Relaxed structures: Ir3Be on amorphous HfSiO4

The learned potential PET-MAD made the oxide and the electrode by melting and quenching. DFT then relaxed the atoms toward forces of 0.1 eV/Å.

A periodic stack of oxide and electrode (Be24Hf19Ir72O76Si19), relaxed in r2SCAN:
210
Lattice="10.5 0 0 0 10.5 0 0 0 27.3068" pbc="T T T"
O 0.896 1.075 0.137
O 2.032 9.26 0.341
Si 9.971 1.815 0.45
O 7.037 7.58 0.61
Hf 9.041 8.648 0.605
O 5.022 9.384 0.936
O 9.668 6.903 1.034
O 3.854 6.879 1.255
O 5.683 5.072 1.433
Hf 5.565 0.979 1.546
Si 6.271 8.6 1.609
O 3.43 0.968 1.703
O 7.366 9.849 1.724
O 3.027 4.37 1.853
O 9.742 1.872 2.023
Si 4.162 5.507 2.027
O 10.047 9.703 2.042
Hf 1.617 10.304 2.006
O 8.448 4.786 2.09
Si 9.393 6.069 2.403
O 5.054 2.711 2.529
O 7.205 1.728 2.728
Hf 6.847 3.811 2.722
Hf 3.116 2.632 2.829
Hf 8.724 0.502 3.149
O 0.279 5.81 3.145
O 6.059 8.037 3.096
O 2.35 8.973 3.167
O 8.539 7.185 3.281
O 1.498 1.234 3.492
O 4.358 5.725 3.612
Si 7.349 7.888 4.111
O 6.693 4.482 4.482
O 7.84 9.392 4.47
O 3.364 2.248 4.751
Si 2.36 8.704 4.785
O 8.968 0.929 5.096
Si 2.14 1.226 5.072
Hf 0.58 6.013 5.1
Si 3.808 6.111 5.099
O 9.566 4.609 5.217
O 3.608 7.725 5.173
O 0.976 7.968 5.162
O 2.401 5.354 5.324
O 6.959 7.011 5.371
O 2.57 10.196 5.416
Si 6.527 5.488 5.759
Be 8.133 10.199 5.805
O 1.065 1.821 6.063
O 4.953 5.583 6.129
Si 9.157 4.785 6.772
Hf 9.809 1.57 6.894
O 7.543 5.005 6.907
O 10.188 6.061 7.059
O 9.62 3.467 7.588
Ir 7.587 10.172 7.997
Ir 4.973 9.829 8.362
Ir 10.262 10.068 8.397
Be 10.309 6.646 8.5
Ir 2.368 9.77 8.528
Be 6.259 8.063 8.94
Ir 6.196 1.473 9.243
Ir 8.721 8.228 9.179
Ir 3.584 1.365 9.326
Be 3.59 5.621 9.287
Ir 8.727 1.337 9.68
Ir 3.704 7.909 9.71
Ir 4.686 3.617 9.849
Ir 9.955 3.579 9.811
Ir 0.967 8.166 9.836
Ir 0.98 1.187 9.932
Ir 8.569 5.762 9.86
Ir 2.151 3.522 10.067
Ir 7.213 3.673 10.168
Ir 5.847 6.154 10.205
Ir 0.82 5.676 10.451
Be 2.748 10.115 10.784
Ir 5.112 10.352 10.916
Ir 7.094 8.543 11.091
Ir 9.464 9.941 11.293
Be 7.287 0.551 11.383
Ir 3.316 5.765 11.457
Ir 9.528 7.423 11.556
Ir 3.382 1.924 11.83
Be 2.491 8.083 11.91
Ir 10.14 2.09 11.968
Ir 9.567 4.715 12.148
Ir 4.893 7.798 12.123
Ir 5.507 3.939 12.186
Ir 1.255 0.141 12.417
Ir 7.706 2.571 12.422
Ir 7.215 6.155 12.474
Ir 1.773 3.893 12.663
Be 5.443 1.592 12.862
Ir 1.134 6.56 12.898
Be 8.157 8.562 13.134
Ir 3.611 9.878 13.09
Ir 6.27 9.854 13.263
Ir 8.691 0.354 13.626
Be 2.031 1.822 13.674
Ir 4.806 5.812 13.725
Be 9.163 6.762 13.703
Ir 10.49 8.8 13.705
Ir 3.932 3.221 14.231
Be 0.251 4.578 14.297
Ir 9.518 2.616 14.521
Ir 6.615 2.884 14.647
Ir 8.395 4.887 14.57
Ir 6.676 7.469 14.684
Ir 2.422 8.035 14.7
Ir 2.457 5.395 14.79
Be 4.78 8.872 14.883
Ir 4.824 0.765 15.135
Ir 2.143 0.159 15.192
Be 8.904 8.54 15.33
Ir 0.129 6.596 15.409
Ir 1.536 2.982 15.538
Ir 10.089 0.329 15.824
Ir 6.161 5.105 15.786
Ir 7.057 9.901 15.774
Be 7.957 1.542 15.886
Be 0.664 8.784 16.001
Ir 4.374 6.941 16.169
Be 5.17 2.694 16.456
Ir 8.178 6.552 16.607
Ir 3.717 4.321 16.763
Ir 9.816 4.262 16.764
Be 1.538 5.146 17.051
Ir 3.925 9.48 17.086
Ir 3.229 1.546 17.281
Ir 7.261 3.265 17.342
Ir 2.14 7.599 17.457
Ir 5.99 0.848 17.624
Ir 9.152 8.922 17.571
Ir 1.36 10.066 17.678
Ir 0.597 2.083 17.778
Ir 6.462 8.176 17.77
Ir 8.685 1.011 17.933
Ir 10.339 6.757 18.033
Ir 5.616 5.606 18.226
Be 4.23 7.496 18.413
Be 2.445 3.169 18.69
Be 9.225 3.02 18.803
Ir 4.877 3.106 18.811
Ir 8.354 5.126 18.804
Be 4.313 0.339 18.99
Ir 3.045 5.327 19.016
Be 7.398 9.961 18.976
Ir 0.513 4.478 19.067
Be 7.011 2.086 19.171
O 6.606 5.919 20.066
Si 6.841 7.686 20.07
O 4.293 0.003 20.524
O 7.151 9.555 20.456
O 5.467 7.822 21.123
Hf 4.727 5.805 21.165
O 2.722 6.328 21.157
O 8.108 7.367 21.167
O 5.197 3.832 21.429
O 7.884 3.059 21.523
O 1.8 10.202 21.455
Si 3.184 0.471 21.582
O 0.174 7.065 21.728
O 2.963 2.031 21.891
O 1.003 4.479 21.939
Hf 5.873 9.769 21.878
Si 6.312 2.897 22.03
Si 1.407 6.053 22.025
Si 9.316 7.866 22.032
O 9.51 9.471 21.984
O 6.224 1.265 22.147
O 10.473 1.792 22.629
Hf 0.481 10.317 22.871
Hf 1.665 2.978 23.02
O 3.95 10.306 22.973
Hf 8.625 2.379 23.217
O 4.508 5.93 23.184
O 6.729 8.931 23.505
O 6.64 3.329 23.616
O 1.696 6.313 23.637
O 9.094 7.675 23.726
O 1.124 8.966 24.225
O 2.033 0.996 24.327
O 9.473 3.668 24.381
O 2.594 3.902 24.437
Si 3.601 0.45 24.45
Si 7.68 8.144 24.508
O 9.994 0.39 24.841
O 4.618 1.595 24.829
Hf 3.524 5.636 24.764
O 7.652 1.39 24.854
Hf 0.521 7.145 25.093
O 7.329 6.821 25.3
Hf 6.009 2.807 25.479
Si 8.579 0.317 25.607
O 3.4 9.83 25.615
O 7.979 9.293 25.729
Si 9.226 4.253 25.884
O 5.005 4.498 25.87
O 9.968 5.667 25.881
Hf 1.28 10.162 25.943
O 2.265 6.955 26.037
O 4.828 7.027 25.956
O 7.61 4.268 26.246
O 10.383 8.671 26.431
Hf 6.309 5.897 26.708
O 9.872 3.191 26.944
Hf 3.612 8.135 27.088
O 8.865 0.694 27.162
O 6.061 1.831 27.267

A periodic stack of oxide and electrode (Be24Hf19Ir72O76Si19), relaxed in r2SCAN:
210
Lattice="10.5 0 0 0 10.5 0 0 0 27.3035" pbc="T T T"
O 10.023 8.349 0.004
Hf 3.68 6.9 0.184
O 9.939 5.946 0.416
O 9.364 0.331 0.54
O 1.312 3.681 0.621
O 1.885 7.632 0.635
O 3.555 5.052 0.905
O 4.783 0.541 1.088
Hf 0.804 9.475 1.111
O 9.216 2.922 1.296
O 7.336 8.604 1.521
Si 2.476 4.064 1.626
Hf 8.8 7.208 1.628
Si 9.603 1.464 1.738
O 7.288 5.832 1.759
Hf 5.618 9.291 1.833
O 0.673 1.046 1.961
O 6.048 3.473 1.969
O 4.232 7.623 2.11
O 3.115 2.672 2.314
O 2.354 9.521 2.564
Hf 5.016 2.021 2.677
O 10.095 8.839 2.701
Si 6.718 4.721 2.786
O 1.87 4.88 2.93
O 8.846 1.176 3.088
O 6.398 0.408 3.19
Si 3.292 8.369 3.184
O 9.278 6.538 3.402
Hf 1.705 1.213 3.695
O 7.826 4.141 3.83
O 5.566 5.364 3.798
O 4.644 9.128 3.882
Si 7.777 0.559 4.116
O 2.61 7.467 4.317
Si 9.982 9.255 4.309
O 3.5 0.776 4.39
O 5.255 2.644 4.526
O 1.292 2.909 4.55
Si 1.851 4.435 4.492
O 0.457 0.034 4.573
O 8.397 9.621 4.553
Hf 9.247 5.179 4.694
O 3.315 4.617 5.138
Si 4.83 5.206 5.217
Si 4.325 10.146 5.194
O 0.714 5.274 5.305
O 7.706 1.563 5.382
O 10.458 8.191 5.414
O 4.647 6.731 5.818
Si 3.264 7.562 5.819
O 5.478 0.285 6.051
O 3.459 9.143 6.138
Hf 6.049 2.195 6.212
O 8.865 6.079 6.344
O 5.62 4.385 6.418
Hf 0.086 6.938 6.869
O 2.234 6.947 6.883
Be 5.051 4.429 7.854
Be 2.75 6.577 8.3
Ir 4.298 2.056 8.649
Ir 0.293 4.052 8.664
Be 8.22 7.908 8.816
Be 0.384 10.453 8.802
Be 2.834 0.057 8.891
Ir 3.004 4.309 8.898
Ir 9.536 1.863 9.035
Ir 10.396 8.216 9.219
Ir 1.668 1.959 9.294
Ir 8.161 3.928 9.392
Be 9.334 6.002 9.359
Ir 6.791 1.589 9.528
Ir 8.589 10.057 9.469
Ir 4.659 6.431 9.583
Ir 1.087 6.037 9.832
Ir 5.722 4.088 9.947
Ir 6.412 8.864 9.923
Ir 2.681 8.177 10.003
Ir 7.19 6.369 10.159
Ir 4.374 10.387 10.449
Be 4.756 2.215 10.786
Ir 1.468 10.227 10.846
Be 2.662 3.906 10.978
Ir 10.132 3.318 11.143
Be 9.311 1.131 11.163
Be 1.054 7.706 11.614
Ir 7.271 0.225 11.727
Ir 2.705 1.79 11.732
Be 6.703 2.495 11.679
Be 5.512 5.635 11.714
Ir 2.984 6.095 11.714
Ir 9.43 6.681 11.693
Ir 4.64 8.082 11.687
Ir 9.572 9.338 11.81
Ir 7.745 4.514 11.916
Be 0.741 5.306 11.872
Ir 7.236 8.117 12.316
Ir 4.318 3.86 12.69
Be 3.265 10.064 12.665
Ir 0.458 1.173 12.846
Ir 5.012 1.267 12.855
Ir 8.647 2.282 13.114
Ir 1.606 3.735 13.207
Be 3.036 7.932 13.441
Ir 1.145 9.199 13.374
Ir 9.655 4.629 13.594
Ir 1.14 6.479 13.842
Ir 4.943 6.475 13.757
Be 9.163 10.484 13.799
Ir 6.44 3.32 13.983
Be 3.125 5.265 14.024
Ir 5.175 9.209 13.966
Ir 7.41 6.005 14.14
Ir 9.275 7.981 14.078
Ir 7.016 0.623 14.384
Ir 2.734 1.658 14.446
Be 7.255 8.764 14.688
Be 4.222 3.268 15.123
Be 0.696 0.366 15.207
Be 4.759 0.843 15.155
Ir 0.096 2.709 15.181
Ir 2.941 9.687 15.302
Ir 3.071 7.016 15.625
Be 8.454 1.799 15.713
Ir 8.176 4.11 15.822
Ir 1.964 4.518 15.802
Ir 9.964 5.986 15.816
Ir 0.786 8.311 15.821
Ir 5.724 4.882 15.972
Ir 9.011 9.962 16.033
Ir 5.656 7.479 16.055
Ir 6.151 2.222 16.459
Ir 8.195 7.632 16.466
Ir 6.101 10.019 16.578
Be 1.246 6.417 17.123
Ir 1.794 2.302 17.189
Ir 3.923 0.873 17.351
Ir 1.548 10.271 17.424
Ir 9.877 1.397 17.501
Ir 4.059 3.549 17.513
Ir 10.282 4.008 17.586
Ir 3.899 8.731 17.591
Ir 4.05 6.153 17.882
Be 7.391 0.921 18.077
Ir 8.379 5.745 18.139
Ir 8.006 3.181 18.228
Ir 10.272 8.489 18.16
Ir 1.994 4.744 18.463
Ir 7.968 9.245 18.476
Ir 6.221 7.393 18.599
Ir 6.092 4.877 18.702
Ir 2.094 7.339 18.931
Ir 5.668 2.207 19.027
Ir 5.65 10.068 19.061
O 0.693 8.459 19.98
O 0.472 0.621 20.593
O 5.2 2.578 21.133
Si 0.578 9.616 21.132
O 0.196 3.173 21.223
O 8.367 4.531 21.28
O 2.571 2.064 21.41
O 0.166 5.904 21.396
Si 0.974 1.819 21.627
Hf 6.43 4.177 21.672
Si 9.894 4.51 21.752
O 4.376 0.147 21.85
Si 4.065 1.739 21.954
O 9.896 8.931 22.058
O 1.846 9.272 22.071
O 5.225 5.449 22.521
Hf 1.131 7.196 22.531
O 3.136 7.422 22.653
O 0.658 1.122 23.061
Hf 3.716 9.331 23.15
O 6.955 3.538 23.43
O 10.038 4.39 23.383
O 1.957 5.477 23.438
O 4.151 2.161 23.506
O 7.547 10.205 23.627
O 7.845 7.296 23.831
Hf 9.061 8.899 23.828
Hf 3.999 6.094 23.936
O 5.162 8.006 23.923
Si 0.941 4.435 24.184
O 0.239 7.626 24.345
O 1.649 3.041 24.387
O 2.668 10.086 24.607
Si 6.522 7.558 24.72
O 4.104 4.349 24.939
O 5.185 0.016 25.014
Hf 1.304 1.154 24.961
Si 4.17 2.74 25.023
Si 6.775 10.323 25.039
Hf 6.601 4.185 25.212
O 9.941 10.229 25.209
O 5.914 6.21 25.425
O 0.561 5.075 25.627
O 2.822 6.865 25.681
O 7.047 8.793 25.678
O 5.595 2.601 25.799
O 3.152 1.848 25.932
O 7.622 0.838 25.995
O 10.173 2.043 26.052
O 8.238 4.183 26.147
Si 9.205 0.745 26.257
Hf 0.692 7 26.329
Hf 3.839 10.495 26.596
O 1.851 10.384 26.966
Hf 9.964 4.011 27.131
O 4.678 8.723 27.251

A periodic stack of oxide and electrode (Be24Hf19Ir72O76Si19), relaxed in r2SCAN:
210
Lattice="10.5 0 0 0 10.5 0 0 0 26.873" pbc="T T T"
O 5.643 9.901 0.094
O 3.566 5.865 0.34
Hf 1.025 3.037 0.461
Hf 10.342 6.47 0.586
O 9.673 2.45 0.725
O 1.319 7.795 0.729
Si 2.194 9.157 0.839
O 8.19 9.905 0.854
O 5.77 7.417 1.242
Si 5.259 8.959 1.36
O 3.65 8.834 1.543
O 8.984 7.301 1.607
O 1.445 10.246 1.783
O 7.476 3.002 1.926
Hf 4.575 6.036 1.936
O 2.231 2.635 1.981
O 0.336 4.923 1.974
O 4.69 3.812 2.299
Hf 8.279 8.863 2.625
O 6.125 9.476 2.626
O 4.522 1.324 2.785
Si 3.566 2.601 2.81
Si 6.274 3.639 2.798
O 6.511 5.269 2.966
Si 0.718 10.35 3.249
O 0.01 1.301 3.398
O 3.416 6.435 3.435
O 10.065 9.244 3.355
Hf 8.75 2.077 3.639
Si 0.092 5.114 3.568
O 7.817 0.388 3.735
O 8.977 5.056 3.845
O 7.638 7.456 4.028
Hf 5.767 0.457 4.072
O 6.448 2.801 4.146
Si 7.587 5.889 4.133
O 0.837 6.454 4.094
O 3.208 2.952 4.353
O 0.692 3.861 4.442
O 1.866 10.199 4.405
O 4.458 9.588 4.611
Si 2.367 6.546 4.669
Si 2.091 3.696 5.273
Si 3.013 9.459 5.274
O 8.619 2.547 5.521
O 6.956 5.261 5.517
O 2.589 7.901 5.502
O 2.574 5.219 5.61
O 5.775 1.241 5.997
Hf 6.932 3.091 6.371
O 4.863 3.549 6.5
O 2.08 2.733 6.592
O 3.222 10.233 6.716
Be 6.74 5.923 6.899
Hf 4.055 1.726 7.037
Be 4.567 4.557 7.556
Be 1.34 2.69 7.994
Ir 8.152 7.402 8.092
Be 3.71 9.693 8.144
Be 9.464 2.924 8.324
Ir 8.131 4.883 8.492
Ir 10.021 9.013 8.52
Ir 0.344 4.752 8.649
Ir 8.031 0.201 8.664
Ir 1.301 7.095 8.751
Ir 6.071 8.702 8.796
Ir 5.623 5.918 8.86
Ir 5.544 0.786 9.044
Ir 0.078 0.932 9.158
Ir 7.434 2.55 9.325
Ir 2.988 5.043 9.259
Ir 3.764 7.578 9.392
Ir 2.916 1.29 9.499
Ir 4.826 3.291 9.707
Be 9.524 6.467 9.665
Ir 1.871 9.511 9.685
Ir 1.36 3.133 10.4
Ir 8.131 8.765 10.38
Ir 9.341 4.086 10.711
Ir 4.316 9.802 10.767
Ir 6.774 4.72 10.891
Ir 0.095 8.154 10.856
Ir 1.07 5.717 11.059
Ir 8.789 0.939 11.217
Ir 5.946 7.51 11.159
Be 3.494 5.749 11.327
Ir 0.989 0.779 11.545
Be 3.987 1.691 11.468
Ir 6.27 2.078 11.613
Ir 2.645 7.933 11.701
Ir 8.424 6.588 11.83
Ir 6.632 10.082 11.957
Be 0.03 2.761 12.266
Ir 4.615 3.963 12.465
Ir 9.163 9.177 12.826
Ir 2.401 2.554 12.928
Be 4.725 8.812 12.856
Ir 8.257 3.085 12.966
Ir 2.965 10.421 13.043
Ir 10.114 4.869 13.139
Ir 0.571 7.273 13.22
Ir 4.608 6.514 13.26
Ir 2.281 5.181 13.402
Be 7.524 1.026 13.539
Ir 6.826 5.272 13.514
Ir 10.001 1.027 13.715
Ir 6.904 8.021 13.709
Be 4.277 1.626 13.88
Be 8.755 6.551 14.038
Be 0.857 9.547 14.108
Ir 2.821 8.098 14.334
Ir 6.149 2.805 14.504
Ir 5.603 10.291 14.463
Ir 0.728 3.339 14.893
Ir 1.828 0.978 15.124
Ir 3.553 3.6 15.11
Ir 8.146 10.127 15.207
Be 7.782 4.37 15.338
Be 3.509 5.926 15.357
Ir 9.724 8.103 15.39
Be 1.31 6.852 15.532
Ir 8.773 2.395 15.617
Be 5.613 4.906 15.648
Ir 5.136 7.845 15.586
Ir 9.923 5.454 15.698
Be 3.624 9.77 15.748
Be 10.266 0.159 15.832
Ir 7.463 6.531 16.064
Ir 4.627 1.416 16.258
Ir 1.483 9.142 16.489
Ir 1.75 4.918 16.876
Ir 6.506 3.018 17.189
Be 0.052 3.225 17.151
Ir 3.08 7.146 17.214
Ir 6.992 0.418 17.259
Ir 2.512 2.515 17.308
Ir 4.263 4.746 17.5
Ir 9.047 9.249 17.578
Ir 5.194 9.352 17.617
Ir 8.625 4.482 17.679
Ir 0.487 0.868 17.758
Ir 0.343 7.091 17.767
Ir 3.045 0.069 17.896
Ir 5.697 6.893 17.869
Ir 8.802 1.931 18.166
Be 4.573 2.634 18.298
Ir 8.267 6.897 18.515
Be 0.315 4.934 18.731
Be 0.584 9.24 18.756
Ir 6.441 4.791 19.044
O 0.597 5.194 20.224
Si 0.454 7.022 20.183
O 0.493 8.877 20.288
O 9.331 6.979 20.597
O 5.887 10.321 20.628
O 3.111 0.609 20.824
O 8.575 9.985 20.767
O 6.037 5.121 21.066
O 1.888 2.917 21.253
O 4.016 8.677 21.339
Si 7.139 9.535 21.34
Si 10.093 9.772 21.347
Si 4.394 10.235 21.337
O 0.429 0.661 21.357
Hf 7.804 6.008 21.404
Si 1.874 1.36 21.581
O 6.933 7.931 21.593
O 1.361 7.011 21.703
Hf 1.342 4.706 22.034
O 3.245 5.351 21.986
O 8.556 4.258 22.138
Hf 4.953 4.591 22.673
Hf 3.41 7.424 22.718
O 9.95 8.983 22.748
O 4.604 0.346 22.838
O 8.125 1.593 22.815
O 5.798 2.849 22.887
O 6.966 9.881 22.95
O 10.472 2.841 23.121
Si 8.834 2.97 23.066
O 2.066 1.255 23.288
O 10.498 5.674 23.349
O 5.161 6.499 23.294
O 2.121 9.012 23.45
O 7.723 6.423 23.581
Hf 6.347 1.205 23.737
Hf 0.564 7.668 23.731
Hf 6.467 8.072 23.804
O 2.067 3.843 23.93
Si 1.243 2.462 24.099
O 2.328 6.663 24.341
O 4.571 8.69 24.253
Hf 3.323 10.241 24.519
O 8.472 3.457 24.625
O 4.541 4.293 24.747
Hf 9.024 5.485 24.71
O 4.598 1.493 25.077
O 10.027 7.128 25.436
O 7.34 8.81 25.392
O 0.938 1.988 25.57
Hf 2.771 5.148 25.566
O 7.369 0.999 25.668
Si 4.6 2.973 25.79
O 0.921 4.812 26.33
O 2.51 9.812 26.256
O 3.156 3.229 26.485
Si 7.224 10.039 26.463
O 5.969 3.207 26.6
O 8.65 5.003 26.643
Hf 8.01 3.042 26.712

A periodic stack of oxide and electrode (Be24Hf19Ir72O76Si19), relaxed in r2SCAN:
210
Lattice="10.5 0 0 0 10.5 0 0 0 26.5522" pbc="T T T"
O 9.215 2.72 0.055
Si 0.172 2.045 0.195
O 2.7 10.494 0.283
O 9.908 7.318 0.427
O 10.457 0.411 0.48
Hf 5.409 2.187 0.455
O 1.957 5.318 0.525
O 6.795 3.522 0.981
Si 8.363 3.579 1.162
O 4.028 6.645 1.242
Hf 1.184 7.064 1.228
O 6.764 7.767 1.234
O 8.967 5.035 1.281
O 0.887 2.616 1.549
O 3.869 2.078 1.638
Hf 2.799 3.681 1.64
O 9.16 9.274 1.712
Si 2.908 10.077 1.825
O 6.484 1.008 1.923
O 4.265 9.221 1.856
O 1.385 9.193 1.981
Si 10.488 10.125 2
Hf 8.543 6.859 2.079
O 8.608 2.619 2.57
Si 3.924 6.257 2.818
O 4.006 4.656 2.9
O 10.358 6.863 2.928
Si 7.238 1.756 3.131
Hf 5.812 8.806 3.068
O 2.816 0.432 3.193
O 10.492 0.647 3.192
O 2.341 6.645 3.179
O 7.628 5.639 3.448
O 1.509 4.009 3.473
Hf 0.036 2.612 3.591
O 4.969 7.162 3.652
O 7.854 8.261 3.669
O 6.416 2.821 3.997
O 7.907 0.696 4.181
Hf 0.844 5.721 4.299
O 5.029 10.054 4.377
O 9.639 4.359 4.546
Si 3.65 0.381 4.613
Si 8.271 5.287 4.854
O 3.975 1.927 5.118
Si 8.725 8.318 5.084
O 0.968 1.987 5.275
O 10.176 9.037 5.251
O 8.967 6.702 5.435
O 2.593 10.216 5.639
Si 7.824 0.37 5.784
Hf 5.714 3.054 5.81
Hf 2.522 3.282 5.947
O 4.263 4.441 5.976
O 7.251 4.628 5.973
O 1.564 5.135 5.973
O 7.687 9.255 5.966
Hf 0.745 0.087 6.204
O 6.577 1.239 6.348
O 9.216 0.885 6.469
Be 4.261 4.912 7.498
Be 7.227 4.872 7.588
Ir 1.441 4.581 8.018
Be 9.366 1.027 8.072
Ir 0.38 7.125 8.194
Ir 6.184 1.028 8.442
Ir 3.196 2.641 8.39
Ir 9.362 5.144 8.496
Ir 2.932 6.683 8.614
Ir 5.921 8.894 8.7
Be 10.142 9.33 8.729
Ir 1.173 0.901 8.839
Be 10.376 3.015 8.902
Ir 5.506 3.523 8.916
Ir 8.026 2.895 8.97
Ir 8.029 7.294 8.995
Ir 5.501 6.184 9.095
Ir 3.864 0.154 9.203
Ir 1.911 8.961 9.199
Ir 8.109 10.032 9.407
Be 7.413 4.944 9.828
Be 1.24 5.877 9.899
Ir 1.704 3.54 10.343
Ir 4.283 8.11 10.411
Ir 9.622 1.503 10.517
Ir 9.989 7.155 10.645
Ir 5.921 0.454 10.962
Ir 9.453 4.143 10.974
Ir 3.376 5.745 10.985
Ir 0.025 9.612 10.961
Ir 3.932 2.194 11.061
Ir 6.829 8.417 11.067
Ir 5.664 4.615 11.329
Ir 7.208 2.593 11.445
Ir 1.998 7.988 11.632
Ir 7.809 6.128 11.746
Be 8.095 10.269 11.674
Ir 1.439 1.34 11.787
Ir 3.5 10.217 11.759
Ir 0.884 5.417 12.095
Be 5.412 6.888 12.215
Ir 2.702 3.642 12.784
Ir 9.03 8.333 12.831
Ir 9.757 0.494 13.037
Ir 9.005 2.998 13.272
Ir 5.294 3.072 13.356
Ir 7.076 0.935 13.538
Be 5.074 10.243 13.463
Ir 3.755 8.256 13.639
Ir 1.6 9.907 13.563
Ir 4.109 5.61 13.65
Ir 9.336 5.703 13.815
Ir 0.859 7.387 13.825
Ir 6.497 8.5 13.753
Ir 3.488 1.332 13.984
Ir 6.739 5.643 13.992
Ir 0.897 2.336 14.216
Ir 1.208 4.923 14.631
Be 8.163 7.456 14.97
Ir 7.154 3.209 15.1
Be 7.944 9.78 15.073
Ir 10.132 9.218 15.194
Be 5.616 1.224 15.39
Ir 9.09 1.365 15.393
Ir 3.344 3.598 15.438
Be 9.738 3.816 15.425
Be 5.36 4.626 15.623
Ir 5.193 7.015 15.57
Be 1.078 0.587 15.695
Ir 2.612 6.866 15.718
Ir 3.062 9.731 15.703
Ir 10.363 6.659 16.174
Be 6.179 9.062 16.198
Be 3.477 1.492 16.292
Ir 8.065 5.391 16.322
Ir 8.363 8.429 17.033
Ir 7.298 0.517 17.162
Ir 5.378 2.702 17.215
Ir 1.586 4.904 17.239
Ir 0.3 2.547 17.284
Ir 1.325 8.654 17.251
Ir 10.011 0.018 17.41
Ir 4.832 0.045 17.491
Ir 8.287 2.952 17.467
Ir 4.249 5.302 17.534
Be 9.836 4.762 17.617
Ir 4.084 8.158 17.57
Ir 2.047 0.57 17.774
Ir 6.418 7.058 17.834
Ir 2.888 2.939 18.137
Be 2.336 6.793 18.11
Ir 6.658 4.701 18.393
Be 6.752 9.278 18.561
Be 6.765 1.974 18.922
Be 0.946 3.699 19.198
Be 4.694 3.698 19.278
O 9.865 8.114 19.524
O 7.685 9.728 20.075
Si 9.228 9.324 20.435
O 6.577 1.596 20.527
O 0.932 3.554 20.71
O 4.66 3.382 20.828
O 10.232 10.486 20.809
Si 0.019 7.396 20.866
Hf 2.717 2.623 20.965
O 10.236 5.858 21.049
Si 6.752 0.054 21.193
O 2.599 0.711 21.236
O 5.495 9.535 21.243
O 1.369 8.124 21.302
Si 5.864 2.683 21.675
O 9.315 8.259 21.8
O 2.671 5.317 21.97
Hf 1.305 10.061 22.045
O 6.809 3.769 22.343
O 4.317 7.403 22.31
Hf 0.743 4.769 22.398
Si 5.455 8.527 22.545
O 7.503 0.186 22.584
O 5.246 1.663 22.725
O 6.858 7.804 22.849
O 2.1 2.978 23.001
Si 3.631 6.101 22.967
O 0.553 0.82 23.391
O 10.224 3.461 23.506
O 0.37 6.598 23.617
Hf 8.661 7.362 23.635
Si 0.833 2.327 23.837
O 4.704 5.204 23.822
O 2.168 9.055 23.831
O 5.055 9.571 23.756
O 8.224 5.539 23.984
Hf 6.389 0.756 24.244
Hf 6.587 4.486 24.206
O 2.734 6.556 24.294
Si 1.282 7.745 24.459
O 10.216 8.629 24.64
O 6.437 2.667 25.028
O 7.897 0.101 25.419
O 7.668 7.922 25.426
Hf 3.652 9.504 25.373
O 1.099 2.299 25.468
O 4.987 0.56 25.756
O 4.874 7.954 25.788
O 6.087 5.812 25.922
Hf 3.831 5.81 26.009
O 1.902 7.923 26.036
Si 6.343 7.381 26.246
Hf 9.1 9.302 26.172
O 4.109 3.913 26.502
